Relaxed structures: P63/mmc Ta4AlC3(0001) on P63/mmc BN(0001)

9 cells of Ta4AlC3(0001) on 13 of BN(0001), with [1-210] along [7-5-20]; the film is strained by −3.6% and −3.6% in the plane and +3.3% along its normal. The learned potential PET-MAD placed the film on the substrate, for up to three pairs of terminations. DFT then relaxed up to 6 Å on each side of the interface, with the rest of the substrate held and the rest of the film rigid, and the same atoms of each slab alone.

The strained slab of P63/mmc Ta4AlC3(0001) alone (9 Al, 27 C and 36 Ta atoms), relaxed in r2SCAN+rVV10:
72
Lattice="-2.5023 8.6682 0 -6.2557 -6.5011 0 0 0 24" pbc="T T F"
Ta -6.3 -5.037 6.992
Ta -4.215 -2.87 6.992
Ta -7.134 -2.148 6.992
Ta -2.129 -0.703 6.992
Ta -5.049 0.019 6.992
Ta -7.968 0.741 6.992
Ta -2.963 2.186 6.992
Ta -5.883 2.909 6.992
Ta -3.798 5.076 6.992
C -5.884 -3.358 8.19
C -3.799 -1.191 8.19
C -6.718 -0.468 8.19
C -1.714 0.976 8.19
C -4.633 1.699 8.19
C -7.552 2.421 8.19
C -2.548 3.866 8.19
C -5.467 4.588 8.19
C -3.382 6.755 8.19
Ta -4.634 -4.564 9.516
Ta -2.548 -2.397 9.516
Ta -5.468 -1.674 9.516
Ta -0.463 -0.23 9.516
Ta -3.382 0.493 9.516
Ta -6.302 1.215 9.516
Ta -1.297 2.66 9.516
Ta -4.216 3.382 9.516
Ta -2.131 5.549 9.516
C -6.301 -5.044 10.887
C -4.216 -2.877 10.887
C -7.135 -2.155 10.887
C -2.131 -0.71 10.887
C -5.05 0.012 10.887
C -7.97 0.734 10.887
C -2.965 2.179 10.887
C -5.884 2.901 10.887
C -3.799 5.068 10.887
Ta -5.883 -3.356 12.23
Ta -3.798 -1.189 12.23
Ta -6.717 -0.467 12.23
Ta -1.712 0.978 12.23
Ta -4.632 1.7 12.23
Ta -7.551 2.422 12.23
Ta -2.547 3.867 12.23
Ta -5.466 4.59 12.23
Ta -3.381 6.756 12.23
C -4.634 -4.56 13.555
C -2.548 -2.393 13.555
C -5.468 -1.671 13.555
C -0.463 -0.226 13.555
C -3.383 0.496 13.555
C -6.302 1.219 13.555
C -1.297 2.664 13.555
C -4.217 3.386 13.555
C -2.131 5.553 13.555
Ta -6.304 -5.041 14.822
Ta -4.218 -2.874 14.822
Ta -7.138 -2.152 14.822
Ta -2.133 -0.707 14.822
Ta -5.053 0.016 14.822
Ta -7.972 0.738 14.822
Ta -2.967 2.183 14.822
Ta -5.887 2.905 14.822
Ta -3.801 5.072 14.822
Al -5.882 -3.358 17.061
Al -3.796 -1.191 17.061
Al -6.716 -0.469 17.061
Al -1.711 0.976 17.061
Al -4.631 1.699 17.061
Al -7.55 2.421 17.061
Al -2.545 3.866 17.061
Al -5.465 4.588 17.061
Al -3.379 6.755 17.061

The interface (9 Al, 78 B, 27 C, 78 N and 36 Ta atoms), relaxed in r2SCAN+rVV10:
228
Lattice="-2.5023 8.6682 0 -6.2557 -6.5011 0 0 0 44.8" pbc="T T F"
B -6.239 -5.056 7.202
N -6.239 -3.612 7.201
N -3.737 -3.611 7.201
B -4.988 -2.889 7.202
N -7.49 -1.444 7.201
N -4.988 -1.444 7.201
N -2.486 -1.444 7.201
B -6.239 -0.722 7.202
B -3.737 -0.722 7.202
B -1.234 -0.722 7.202
N -6.239 0.723 7.201
N -3.737 0.723 7.201
N -1.235 0.723 7.201
B -7.49 1.445 7.202
B -4.988 1.445 7.202
B -2.486 1.445 7.202
N -7.49 2.89 7.201
N -4.988 2.89 7.201
N -2.486 2.89 7.201
B -6.239 3.612 7.202
B -3.737 3.612 7.202
B -1.235 3.612 7.202
N -3.737 5.057 7.201
B -4.988 5.779 7.202
B -2.486 5.779 7.202
N -2.486 7.224 7.201
N -6.266 -5.066 10.524
B -6.265 -3.621 10.524
B -3.763 -3.621 10.524
N -5.014 -2.898 10.524
B -7.516 -1.454 10.524
B -5.014 -1.454 10.524
B -2.512 -1.454 10.524
N -6.266 -0.732 10.524
N -3.763 -0.732 10.524
N -1.261 -0.732 10.524
B -6.265 0.713 10.524
B -3.763 0.713 10.524
B -1.261 0.713 10.524
N -7.517 1.436 10.524
N -5.014 1.436 10.524
N -2.512 1.436 10.524
B -7.516 2.88 10.524
B -5.014 2.88 10.524
B -2.512 2.88 10.524
N -6.266 3.603 10.524
N -3.763 3.603 10.524
N -1.261 3.603 10.524
B -3.763 5.047 10.524
N -5.014 5.77 10.524
N -2.512 5.77 10.524
B -2.512 7.214 10.524
B -6.256 -5.056 13.893
N -6.256 -3.612 13.893
N -3.753 -3.612 13.893
B -5.005 -2.889 13.893
N -7.507 -1.445 13.893
N -5.005 -1.445 13.893
N -2.502 -1.445 13.893
B -6.256 -0.722 13.893
B -3.753 -0.722 13.893
B -1.251 -0.722 13.893
N -6.256 0.722 13.893
N -3.753 0.722 13.893
N -1.251 0.722 13.893
B -7.507 1.445 13.893
B -5.005 1.445 13.893
B -2.502 1.445 13.893
N -7.507 2.889 13.893
N -5.005 2.889 13.893
N -2.502 2.889 13.893
B -6.256 3.612 13.893
B -3.753 3.612 13.893
B -1.251 3.612 13.893
N -3.753 5.056 13.893
B -5.005 5.779 13.893
B -2.502 5.779 13.893
N -2.502 7.223 13.893
N -6.256 -5.056 17.129
B -6.256 -3.612 17.129
B -3.753 -3.612 17.129
N -5.005 -2.889 17.129
B -7.507 -1.445 17.129
B -5.005 -1.445 17.129
B -2.502 -1.445 17.129
N -6.256 -0.722 17.129
N -3.753 -0.722 17.129
N -1.251 -0.722 17.129
B -6.256 0.722 17.129
B -3.753 0.722 17.129
B -1.251 0.722 17.129
N -7.507 1.445 17.129
N -5.005 1.445 17.129
N -2.502 1.445 17.129
B -7.507 2.889 17.129
B -5.005 2.889 17.129
B -2.502 2.889 17.129
N -6.256 3.612 17.129
N -3.753 3.612 17.129
N -1.251 3.612 17.129
B -3.753 5.056 17.129
N -5.005 5.779 17.129
N -2.502 5.779 17.129
B -2.502 7.223 17.129
B -6.248 -5.053 20.433
N -6.248 -3.609 20.432
N -3.746 -3.608 20.433
B -4.997 -2.886 20.433
N -7.5 -1.442 20.432
N -4.997 -1.441 20.433
N -2.495 -1.442 20.434
B -6.248 -0.719 20.433
B -3.746 -0.719 20.433
B -1.244 -0.719 20.433
N -6.248 0.726 20.432
N -3.746 0.726 20.432
N -1.244 0.726 20.432
B -7.5 1.448 20.433
B -4.997 1.448 20.433
B -2.495 1.448 20.433
N -7.5 2.893 20.432
N -4.997 2.892 20.432
N -2.495 2.893 20.432
B -6.248 3.615 20.433
B -3.746 3.615 20.433
B -1.244 3.615 20.432
N -3.746 5.06 20.433
B -4.997 5.782 20.434
B -2.495 5.782 20.433
N -2.495 7.227 20.433
N -6.249 -5.053 23.707
B -6.249 -3.609 23.709
B -3.747 -3.609 23.723
N -4.997 -2.886 23.715
B -7.499 -1.442 23.712
B -4.997 -1.442 23.718
B -2.495 -1.442 23.73
N -6.248 -0.719 23.71
N -3.745 -0.719 23.72
N -1.244 -0.72 23.727
B -6.248 0.725 23.714
B -3.745 0.726 23.716
B -1.244 0.726 23.716
N -7.499 1.447 23.713
N -4.997 1.448 23.711
N -2.494 1.448 23.708
B -7.5 2.892 23.714
B -4.997 2.893 23.716
B -2.494 2.893 23.709
N -6.249 3.615 23.714
N -3.746 3.615 23.713
N -1.244 3.615 23.702
B -3.746 5.059 23.724
N -4.997 5.782 23.732
N -2.495 5.781 23.719
B -2.494 7.226 23.723
Al -5.642 -2.292 27.487
Al -3.565 -0.123 27.481
Al -6.474 0.605 27.485
Al -1.475 2.046 27.486
Al -4.391 2.768 27.485
Al -7.303 3.484 27.484
Al -2.301 4.942 27.485
Al -5.22 5.654 27.483
Al -3.137 7.829 27.483
Ta -6.477 -5.667 29.787
Ta -4.391 -3.501 29.787
Ta -7.311 -2.778 29.787
Ta -2.307 -1.333 29.785
Ta -5.226 -0.611 29.788
Ta -8.145 0.112 29.788
Ta -3.142 1.556 29.787
Ta -6.06 2.278 29.789
Ta -3.975 4.446 29.787
C -6.061 -3.988 31.031
C -3.976 -1.821 31.03
C -6.896 -1.098 31.031
C -1.891 0.346 31.03
C -4.81 1.069 31.032
C -7.73 1.792 31.031
C -2.725 3.236 31.031
C -5.644 3.959 31.031
C -3.56 6.126 31.03
Ta -5.645 -2.306 32.342
Ta -3.559 -0.139 32.342
Ta -6.48 0.584 32.343
Ta -1.475 2.029 32.342
Ta -4.394 2.752 32.343
Ta -7.313 3.474 32.342
Ta -2.309 4.918 32.342
Ta -5.228 5.641 32.342
Ta -3.144 7.808 32.342
C -6.478 -5.672 33.696
C -4.393 -3.505 33.696
C -7.312 -2.783 33.696
C -2.308 -1.338 33.696
C -5.227 -0.616 33.696
C -8.146 0.106 33.696
C -3.142 1.551 33.696
C -6.061 2.273 33.696
C -3.976 4.441 33.696
Ta -6.06 -3.985 35.057
Ta -3.975 -1.818 35.057
Ta -6.894 -1.096 35.057
Ta -1.89 0.349 35.057
Ta -4.809 1.071 35.057
Ta -7.729 1.794 35.057
Ta -2.724 3.238 35.057
Ta -5.643 3.961 35.057
Ta -3.558 6.128 35.057
C -5.644 -2.3 36.373
C -3.558 -0.133 36.373
C -6.478 0.59 36.373
C -1.473 2.034 36.373
C -4.392 2.757 36.373
C -7.312 3.479 36.373
C -2.307 4.924 36.373
C -5.226 5.646 36.373
C -3.141 7.813 36.373
Ta -6.479 -5.666 37.633
Ta -4.394 -3.499 37.633
Ta -7.313 -2.777 37.633
Ta -2.309 -1.332 37.633
Ta -5.228 -0.61 37.633
Ta -8.147 0.113 37.633
Ta -3.143 1.557 37.633
Ta -6.062 2.28 37.633
Ta -3.977 4.447 37.633

The strained slab of P63/mmc Ta4AlC3(0001) alone (9 Al, 27 C and 36 Ta atoms), relaxed in r2SCAN+rVV10:
72
Lattice="-2.5023 8.6682 0 -6.2557 -6.5011 0 0 0 24" pbc="T T F"
Al -5.641 -2.284 6.911
Al -3.556 -0.117 6.911
Al -6.475 0.605 6.911
Al -1.47 2.05 6.911
Al -4.39 2.772 6.911
Al -7.309 3.495 6.911
Al -2.305 4.939 6.911
Al -5.224 5.662 6.911
Al -3.139 7.829 6.911
Ta -6.477 -5.663 9.213
Ta -4.391 -3.496 9.213
Ta -7.311 -2.773 9.213
Ta -2.306 -1.329 9.213
Ta -5.226 -0.606 9.213
Ta -8.145 0.116 9.213
Ta -3.14 1.561 9.213
Ta -6.06 2.283 9.213
Ta -3.974 4.45 9.213
C -6.061 -3.983 10.457
C -3.976 -1.816 10.457
C -6.895 -1.094 10.457
C -1.89 0.351 10.457
C -4.81 1.073 10.457
C -7.729 1.796 10.457
C -2.724 3.24 10.457
C -5.644 3.963 10.457
C -3.559 6.13 10.457
Ta -5.645 -2.301 11.768
Ta -3.56 -0.134 11.768
Ta -6.479 0.588 11.768
Ta -1.474 2.033 11.768
Ta -4.394 2.755 11.768
Ta -7.313 3.478 11.768
Ta -2.308 4.922 11.768
Ta -5.228 5.645 11.768
Ta -3.142 7.812 11.768
C -6.478 -5.668 13.122
C -4.392 -3.501 13.122
C -7.312 -2.778 13.122
C -2.307 -1.334 13.122
C -5.226 -0.611 13.122
C -8.146 0.111 13.122
C -3.141 1.556 13.122
C -6.061 2.278 13.122
C -3.975 4.445 13.122
Ta -6.06 -3.98 14.483
Ta -3.975 -1.813 14.483
Ta -6.894 -1.091 14.483
Ta -1.889 0.354 14.483
Ta -4.809 1.076 14.483
Ta -7.728 1.798 14.483
Ta -2.723 3.243 14.483
Ta -5.643 3.965 14.483
Ta -3.558 6.133 14.483
C -5.643 -2.295 15.799
C -3.558 -0.128 15.799
C -6.477 0.594 15.799
C -1.473 2.039 15.799
C -4.392 2.761 15.799
C -7.311 3.484 15.799
C -2.307 4.928 15.799
C -5.226 5.651 15.799
C -3.141 7.818 15.799
Ta -6.479 -5.661 17.059
Ta -4.393 -3.494 17.059
Ta -7.313 -2.772 17.059
Ta -2.308 -1.327 17.059
Ta -5.227 -0.605 17.059
Ta -8.147 0.117 17.059
Ta -3.142 1.562 17.059
Ta -6.062 2.284 17.059
Ta -3.976 4.452 17.059
